Relaxed structures from a DFT study of H2S adsorbed on bare anatase TiO2(101)

They can include metastable forms and reference structures, such as a clean host or a free molecule. Learned potentials proposed many of the starting structures, and made any amorphous part.

A slab (H2O96STi48), relaxed in r2SCAN+rVV10 with the first 36 atoms held:
147
Lattice="11.3252 0 0 0 10.2475 0 0 0 30" pbc="T T F"
O 3.773 1.525 5
O 7.548 1.525 5
O 11.323 1.525 5
O 1.885 6.649 5
O 5.661 6.649 5
O 9.436 6.649 5
O 1.886 3.627 5.66
O 5.661 3.627 5.66
O 9.436 3.627 5.66
O 3.773 8.751 5.66
O 7.548 8.751 5.66
O 11.323 8.751 5.66
Ti 3.774 3.12 5.878
Ti 7.549 3.12 5.878
Ti 11.324 3.12 5.878
Ti 1.886 8.243 5.878
Ti 5.661 8.243 5.878
Ti 9.436 8.243 5.878
Ti 3.773 0.345 6.408
Ti 7.548 0.345 6.408
Ti 11.323 0.345 6.408
O 3.773 5.083 6.402
O 7.548 5.083 6.402
O 11.323 5.083 6.402
Ti 1.885 5.469 6.408
Ti 5.66 5.469 6.408
Ti 9.435 5.469 6.408
O 1.886 10.207 6.402
O 5.661 10.207 6.402
O 9.436 10.207 6.402
O 3.773 2.171 7.378
O 7.549 2.171 7.378
O 11.324 2.171 7.378
O 1.886 7.295 7.378
O 5.661 7.295 7.378
O 9.436 7.295 7.378
O 11.323 10.165 8.449
O 1.887 5.039 8.451
O 5.661 5.036 8.457
O 9.435 5.039 8.451
O 3.773 10.166 8.45
O 7.548 10.166 8.45
Ti 3.774 1.672 9.32
Ti 7.547 1.671 9.32
Ti 11.323 1.671 9.32
Ti 1.886 6.793 9.322
Ti 5.661 6.782 9.321
Ti 9.436 6.792 9.322
O 1.886 2.071 9.371
O 5.661 2.07 9.372
O 9.436 2.071 9.371
O 3.774 7.191 9.371
O 7.548 7.191 9.371
O 11.323 7.192 9.369
O 3.774 3.564 9.949
O 7.548 3.564 9.949
O 11.323 3.565 9.947
O 1.886 8.688 9.939
O 5.661 8.688 9.937
O 9.435 8.688 9.939
Ti 5.661 3.948 10.011
Ti 1.886 3.952 9.992
Ti 9.435 3.952 9.992
Ti 3.776 9.071 9.986
Ti 7.546 9.072 9.987
Ti 11.323 9.074 9.986
O 3.777 0.61 10.844
O 7.545 0.61 10.844
O 11.324 0.608 10.841
O 1.885 5.733 10.844
O 5.661 5.729 10.849
O 9.437 5.732 10.844
O 1.89 3.529 11.962
O 5.661 3.519 11.984
O 9.431 3.528 11.963
O 3.776 8.652 11.952
O 7.545 8.652 11.952
O 11.323 8.652 11.954
Ti 3.775 0.194 12.802
Ti 7.546 0.193 12.805
Ti 11.323 0.189 12.807
Ti 1.885 5.311 12.816
Ti 5.661 5.292 12.82
Ti 9.436 5.31 12.816
O 1.887 0.578 12.857
O 5.661 0.575 12.874
O 9.435 0.578 12.857
O 3.774 5.693 12.859
O 7.547 5.693 12.859
O 11.323 5.694 12.861
O 11.323 2.071 13.426
O 1.885 7.192 13.427
O 5.661 7.19 13.432
O 9.436 7.191 13.428
O 3.774 2.063 13.456
O 7.548 2.063 13.458
Ti 1.885 2.47 13.485
Ti 5.661 2.461 13.544
Ti 9.436 2.469 13.487
Ti 3.777 7.586 13.468
Ti 7.545 7.587 13.47
Ti 11.323 7.594 13.477
O 3.768 9.342 14.339
O 7.555 9.342 14.339
O 11.323 9.346 14.343
O 1.888 4.228 14.355
O 5.661 4.229 14.369
O 9.434 4.227 14.356
O 1.863 1.983 15.428
O 9.461 1.982 15.43
O 3.767 7.096 15.42
O 7.552 7.095 15.42
O 11.323 7.094 15.428
O 5.659 1.98 15.487
Ti 3.774 8.946 16.348
Ti 1.89 3.808 16.4
Ti 5.661 3.788 16.415
Ti 9.432 3.808 16.4
O 0 4.197 16.402
O 3.774 4.201 16.403
O 7.547 4.197 16.405
Ti 7.548 8.941 16.358
Ti 11.322 8.92 16.388
O 1.882 9.314 16.37
O 5.66 9.338 16.357
O 9.441 9.313 16.374
Ti 1.875 1.025 16.919
Ti 9.447 1.027 16.924
Ti 11.324 6.15 16.93
Ti 3.78 6.162 16.926
Ti 7.542 6.162 16.927
Ti 5.666 1.012 17.041
O 3.75 0.525 17.126
O 7.57 0.53 17.116
O -0.001 0.511 17.166
O 1.89 5.654 17.159
O 5.66 5.659 17.159
O 9.433 5.654 17.157
O 1.893 2.623 17.804
O 9.434 2.625 17.805
O 0 7.752 17.803
O 3.804 7.777 17.793
O 7.521 7.774 17.789
O 5.657 2.655 17.851
H 5.061 8.995 19.193
S 5.696 10.125 19.578
H 4.552 0.462 19.973

A slab (H2O96STi48), relaxed in r2SCAN+rVV10 with the first 36 atoms held:
147
Lattice="11.3252 0 0 0 10.2475 0 0 0 30" pbc="T T F"
O 3.773 1.525 5
O 7.548 1.525 5
O 11.323 1.525 5
O 1.885 6.649 5
O 5.661 6.649 5
O 9.436 6.649 5
O 1.886 3.627 5.66
O 5.661 3.627 5.66
O 9.436 3.627 5.66
O 3.773 8.751 5.66
O 7.548 8.751 5.66
O 11.323 8.751 5.66
Ti 3.774 3.12 5.878
Ti 7.549 3.12 5.878
Ti 11.324 3.12 5.878
Ti 1.886 8.243 5.878
Ti 5.661 8.243 5.878
Ti 9.436 8.243 5.878
Ti 3.773 0.345 6.408
Ti 7.548 0.345 6.408
Ti 11.323 0.345 6.408
O 3.773 5.083 6.402
O 7.548 5.083 6.402
O 11.323 5.083 6.402
Ti 1.885 5.469 6.408
Ti 5.66 5.469 6.408
Ti 9.435 5.469 6.408
O 1.886 10.207 6.402
O 5.661 10.207 6.402
O 9.436 10.207 6.402
O 3.773 2.171 7.378
O 7.549 2.171 7.378
O 11.324 2.171 7.378
O 1.886 7.295 7.378
O 5.661 7.295 7.378
O 9.436 7.295 7.378
O 5.661 5.042 8.449
O 1.886 5.042 8.45
O 9.436 5.042 8.45
O 3.772 10.162 8.452
O 7.549 10.163 8.451
O 11.323 10.16 8.458
Ti 3.773 1.669 9.321
Ti 7.548 1.669 9.321
Ti 11.324 1.659 9.321
Ti 1.885 6.795 9.32
Ti 5.661 6.795 9.321
Ti 9.437 6.796 9.32
O 1.885 2.067 9.371
O 5.661 2.069 9.369
O 9.437 2.067 9.371
O 3.773 7.195 9.37
O 7.549 7.195 9.37
O 11.323 7.194 9.372
O 3.773 3.565 9.939
O 7.549 3.565 9.939
O 11.323 3.565 9.937
O 1.885 8.688 9.95
O 5.661 8.688 9.947
O 9.437 8.688 9.95
Ti 1.883 3.948 9.987
Ti 9.439 3.948 9.986
Ti 5.661 3.95 9.986
Ti 3.773 9.075 9.992
Ti 7.549 9.076 9.992
Ti 11.324 9.072 10.011
O 3.775 0.609 10.844
O 7.547 0.609 10.844
O 11.323 0.605 10.85
O 1.882 5.734 10.844
O 5.661 5.732 10.841
O 9.44 5.734 10.844
O 1.883 3.529 11.952
O 5.661 3.529 11.954
O 9.438 3.529 11.952
O 11.324 8.643 11.985
O 3.768 8.652 11.963
O 7.553 8.653 11.962
Ti 3.773 0.187 12.815
Ti 7.547 0.188 12.815
Ti 11.324 0.168 12.82
Ti 1.884 5.317 12.805
Ti 5.661 5.314 12.807
Ti 9.438 5.318 12.802
O 1.885 0.57 12.86
O 5.661 0.571 12.861
O 9.437 0.57 12.859
O 3.772 5.702 12.857
O 7.55 5.702 12.857
O 11.323 5.699 12.874
O 3.774 2.068 13.428
O 7.548 2.068 13.427
O 11.323 2.067 13.432
O 5.661 7.195 13.426
Ti 1.882 2.463 13.47
Ti 5.66 2.47 13.477
Ti 9.44 2.462 13.468
O 1.886 7.187 13.458
O 9.436 7.187 13.456
Ti 3.774 7.593 13.487
Ti 7.548 7.594 13.485
Ti 11.324 7.585 13.544
O 1.892 4.218 14.339
O 5.66 4.223 14.343
O 9.431 4.218 14.339
O 3.771 9.351 14.356
O 7.551 9.351 14.355
O 11.323 9.353 14.37
O 1.89 1.972 15.42
O 5.661 1.971 15.428
O 9.43 1.972 15.42
O 3.798 7.106 15.43
O 7.526 7.107 15.428
O 11.322 7.104 15.487
Ti 9.437 3.823 16.348
Ti 1.885 3.818 16.358
Ti 5.66 3.797 16.388
O 3.778 4.191 16.374
O 7.545 4.191 16.37
O 11.323 4.215 16.358
Ti 3.769 8.933 16.399
Ti 7.552 8.933 16.399
Ti 11.323 8.912 16.415
O 1.885 9.321 16.405
O 5.662 9.322 16.402
O 9.436 9.325 16.404
Ti 1.88 1.04 16.927
Ti 5.661 1.027 16.93
Ti 9.442 1.039 16.926
Ti 7.537 6.15 16.919
Ti 3.784 6.152 16.924
Ti 0.003 6.137 17.041
O 9.414 5.649 17.126
O 1.908 5.655 17.117
O 3.771 0.531 17.156
O 7.553 0.531 17.159
O 11.323 0.536 17.158
O 5.662 5.636 17.166
O 5.663 2.629 17.803
O 1.86 2.651 17.789
O 9.467 2.654 17.793
O 7.556 7.747 17.805
O 3.771 7.75 17.805
O 11.32 7.779 17.851
H 10.715 3.88 19.194
S 0.034 5.006 19.577
H 10.221 5.6 19.972
